Relaxed structures: Pnma ThS2(001) on P-3m1 HfS2(0001)

3 cells of ThS2(001) on 8 of HfS2(0001), with [100] along [11-20]; the film is strained by −0.1% and −2.2% in the plane and +1.2% along its normal. The learned potential PET-MAD placed the film on the substrate, for up to three pairs of terminations. DFT then relaxed up to 6 Å on each side of the interface, with the rest of the substrate held and the rest of the film rigid, and the same atoms of each slab alone.

The interface (32 Hf, 136 S and 36 Th atoms), relaxed in r2SCAN+rVV10:
204
Lattice="7.2596 0 0 0 12.5741 0 0 0 61.44" pbc="T T F"
S 1.813 1.04 6.757
S 5.443 1.04 6.757
S 3.628 4.183 6.757
S 7.258 4.183 6.757
S 1.813 7.327 6.757
S 5.443 7.327 6.757
S 3.628 10.47 6.757
S 7.258 10.47 6.757
Hf 1.81 3.13 8.192
Hf 5.439 3.13 8.192
Hf 3.624 6.273 8.192
Hf 7.254 6.273 8.192
Hf 1.81 9.417 8.192
Hf 5.439 9.417 8.192
Hf 3.624 12.56 8.192
Hf 7.254 12.56 8.192
S 3.626 2.088 9.627
S 7.256 2.088 9.627
S 1.812 5.232 9.627
S 5.441 5.232 9.627
S 3.626 8.375 9.627
S 7.256 8.375 9.627
S 1.812 11.519 9.627
S 5.441 11.519 9.627
S 1.815 1.048 12.638
S 5.445 1.048 12.638
S 0 4.191 12.638
S 3.63 4.191 12.638
S 1.815 7.335 12.638
S 5.445 7.335 12.638
S 0 10.478 12.638
S 3.63 10.478 12.638
Hf 0 0 14.074
Hf 3.63 0 14.074
Hf 1.815 3.143 14.074
Hf 5.445 3.143 14.074
Hf 0 6.287 14.074
Hf 3.63 6.287 14.074
Hf 1.815 9.431 14.074
Hf 5.445 9.431 14.074
S 0 2.096 15.51
S 3.63 2.096 15.51
S 1.815 5.239 15.51
S 5.445 5.239 15.51
S 0 8.383 15.51
S 3.63 8.383 15.51
S 1.815 11.526 15.51
S 5.445 11.526 15.51
S 1.815 1.048 18.523
S 5.445 1.048 18.523
S 0 4.191 18.523
S 3.63 4.191 18.523
S 1.815 7.335 18.523
S 5.445 7.335 18.523
S 0 10.478 18.523
S 3.63 10.478 18.523
Hf 0 0 19.959
Hf 3.63 0 19.959
Hf 1.815 3.143 19.959
Hf 5.445 3.143 19.959
Hf 0 6.287 19.959
Hf 3.63 6.287 19.959
Hf 1.815 9.431 19.959
Hf 5.445 9.431 19.959
S 0 2.096 21.395
S 3.63 2.096 21.395
S 1.815 5.239 21.395
S 5.445 5.239 21.395
S 0 8.383 21.395
S 3.63 8.383 21.395
S 1.815 11.526 21.395
S 5.445 11.526 21.395
S 1.803 1.054 24.274
S 5.428 1.053 24.268
S 3.598 4.196 24.296
S 7.253 4.234 24.316
S 5.428 7.347 24.372
S 1.803 7.351 24.377
S 3.608 10.423 24.353
S 7.259 10.462 24.36
Hf 7.246 0.034 25.739
Hf 1.782 3.14 25.735
Hf 5.441 3.138 25.692
Hf 3.608 12.57 25.69
Hf 3.616 6.256 25.758
Hf 7.251 6.304 25.816
Hf 1.783 9.441 25.834
Hf 5.453 9.444 25.8
S 7.244 2.104 27.146
S 5.419 11.595 27.145
S 3.603 2.092 27.181
S 1.816 5.225 27.221
S 5.41 5.183 27.169
S 1.815 11.57 27.203
S 3.629 8.375 27.293
S 7.238 8.387 27.251
S 5.722 2.147 29.92
S 5.717 6.389 29.972
S 5.716 10.49 29.971
S 1.184 0.068 30.484
Th 4.031 0.058 30.475
S 1.182 4.234 30.486
Th 4.034 4.244 30.473
S 1.177 8.436 30.497
Th 3.99 8.437 30.544
S 3.131 2.153 31.994
S 3.107 6.303 32.014
S 3.105 10.569 32.015
Th 0.374 2.15 32.229
Th 0.353 6.338 32.227
Th 0.351 10.536 32.225
S 5.599 0.059 32.787
S 5.6 4.242 32.786
S 5.589 8.437 32.834
S 1.953 0.069 34.229
S 1.953 4.236 34.23
S 1.957 8.438 34.217
Th 3.986 2.155 34.647
Th 3.985 6.347 34.65
Th 3.985 10.537 34.65
S 6.831 2.148 35.034
S 6.831 6.34 35.034
S 6.831 10.531 35.034
S 4.786 0.061 36.263
S 4.786 4.252 36.263
S 4.786 8.444 36.263
Th 0.342 0.05 36.707
Th 0.342 4.241 36.707
Th 0.342 8.433 36.707
S 2.389 2.149 37.094
S 2.389 6.34 37.094
S 2.389 10.531 37.094
S 6.018 2.144 38.569
S 6.018 6.336 38.569
S 6.018 10.527 38.569
Th 3.97 0.045 38.953
Th 3.97 4.237 38.953
Th 3.97 8.428 38.953
S 1.157 0.063 39.398
S 1.157 4.254 39.398
S 1.157 8.445 39.398
S 3.201 2.146 40.629
S 3.201 6.337 40.629
S 3.201 10.529 40.629
Th 0.387 2.165 41.077
Th 0.387 6.356 41.077
Th 0.387 10.547 41.077
S 5.598 0.062 41.46
S 5.598 4.253 41.46
S 5.598 8.445 41.46
S 1.968 0.06 42.931
S 1.968 4.252 42.931
S 1.968 8.443 42.931
Th 4.019 2.164 43.316
Th 4.019 6.355 43.316
Th 4.019 10.547 43.316
S 6.831 2.148 43.763
S 6.831 6.34 43.763
S 6.831 10.531 43.763
S 4.786 0.061 44.993
S 4.786 4.252 44.993
S 4.786 8.444 44.993
Th 0.342 0.05 45.437
Th 0.342 4.241 45.437
Th 0.342 8.433 45.437
S 2.389 2.149 45.824
S 2.389 6.34 45.824
S 2.389 10.531 45.824
S 6.018 2.144 47.299
S 6.018 6.336 47.299
S 6.018 10.527 47.299
Th 3.97 0.045 47.683
Th 3.97 4.237 47.683
Th 3.97 8.428 47.683
S 1.157 0.063 48.127
S 1.157 4.254 48.127
S 1.157 8.445 48.127
S 3.201 2.146 49.359
S 3.201 6.337 49.359
S 3.201 10.529 49.359
Th 0.349 2.158 49.72
Th 0.349 6.35 49.72
Th 0.349 10.541 49.72
S 5.582 0.055 50.147
S 5.582 4.247 50.147
S 5.582 8.438 50.147
S 2.025 0.043 51.627
S 2.025 4.234 51.627
S 2.025 8.425 51.627
Th 4.028 2.139 52.174
Th 4.028 6.331 52.174
Th 4.028 10.522 52.174
S 6.759 2.14 52.333
S 6.759 6.332 52.333
S 6.759 10.523 52.333
Th 0.381 0.043 53.88
S 4.751 0.045 53.931
Th 0.381 4.234 53.88
S 4.751 4.237 53.931
Th 0.381 8.426 53.88
S 4.751 8.428 53.931
S 1.837 2.14 54.814
S 1.837 6.331 54.814
S 1.837 10.522 54.814

The strained slab of Pnma ThS2(001) alone (72 S and 36 Th atoms), relaxed in r2SCAN+rVV10:
108
Lattice="7.2596 0 0 0 12.5741 0 0 0 40.32" pbc="T T F"
S 4.961 2.152 7.31
S 5.599 6.37 8.028
S 5.599 10.508 8.027
S 1.12 0.134 8.732
Th 3.984 0.072 8.674
S 1.12 4.171 8.732
Th 3.984 4.232 8.674
S 1.153 8.439 8.711
Th 3.985 8.439 8.813
S 3.248 2.152 10.27
S 3.077 6.303 10.282
S 3.077 10.576 10.281
Th 0.314 6.322 10.389
Th 0.315 10.556 10.389
Th 0.543 2.152 10.623
S 5.661 0.105 10.958
S 5.661 4.197 10.957
S 5.6 8.439 11.053
S 1.971 0.112 12.485
S 1.97 4.194 12.485
S 1.988 8.44 12.501
Th 4.029 2.156 12.919
Th 3.983 6.352 12.905
Th 3.983 10.534 12.904
S 6.847 2.149 13.282
S 6.847 6.34 13.282
S 6.847 10.532 13.282
S 4.802 0.061 14.512
S 4.802 4.253 14.512
S 4.802 8.444 14.512
Th 0.358 0.05 14.955
Th 0.358 4.242 14.955
Th 0.358 8.433 14.955
S 2.405 2.149 15.342
S 2.405 6.34 15.342
S 2.405 10.532 15.342
S 6.034 2.145 16.818
S 6.034 6.336 16.818
S 6.034 10.527 16.818
Th 3.986 0.046 17.201
Th 3.986 4.237 17.201
Th 3.986 8.428 17.201
S 1.173 0.063 17.646
S 1.173 4.254 17.646
S 1.173 8.446 17.646
S 3.217 2.146 18.878
S 3.217 6.338 18.878
S 3.217 10.529 18.878
Th 0.403 2.165 19.325
Th 0.403 6.356 19.325
Th 0.403 10.548 19.325
S 5.614 0.062 19.708
S 5.614 4.254 19.708
S 5.614 8.445 19.708
S 1.984 0.06 21.179
S 1.984 4.252 21.179
S 1.984 8.443 21.179
Th 4.034 2.164 21.565
Th 4.034 6.356 21.565
Th 4.034 10.547 21.565
S 6.847 2.149 22.012
S 6.847 6.34 22.012
S 6.847 10.532 22.012
S 4.802 0.061 23.241
S 4.802 4.253 23.241
S 4.802 8.444 23.241
Th 0.358 0.05 23.685
Th 0.358 4.242 23.685
Th 0.358 8.433 23.685
S 2.405 2.149 24.072
S 2.405 6.34 24.072
S 2.405 10.532 24.072
S 6.034 2.145 25.547
S 6.034 6.336 25.547
S 6.034 10.527 25.547
Th 3.986 0.046 25.931
Th 3.986 4.237 25.931
Th 3.986 8.428 25.931
S 1.173 0.063 26.376
S 1.173 4.254 26.376
S 1.173 8.446 26.376
S 3.217 2.146 27.607
S 3.217 6.338 27.607
S 3.217 10.529 27.607
Th 0.365 2.159 27.968
Th 0.365 6.35 27.968
Th 0.365 10.541 27.968
S 5.598 0.056 28.395
S 5.598 4.247 28.395
S 5.598 8.438 28.395
S 2.041 0.043 29.875
S 2.041 4.234 29.875
S 2.041 8.426 29.875
Th 4.044 2.14 30.422
Th 4.044 6.331 30.422
Th 4.044 10.523 30.422
S 6.775 2.14 30.581
S 6.775 6.332 30.581
S 6.775 10.523 30.581
Th 0.397 0.043 32.128
Th 0.397 4.235 32.128
Th 0.397 8.426 32.128
S 4.767 0.046 32.179
S 4.767 4.237 32.179
S 4.767 8.428 32.179
S 1.853 2.14 33.062
S 1.853 6.331 33.062
S 1.853 10.523 33.062
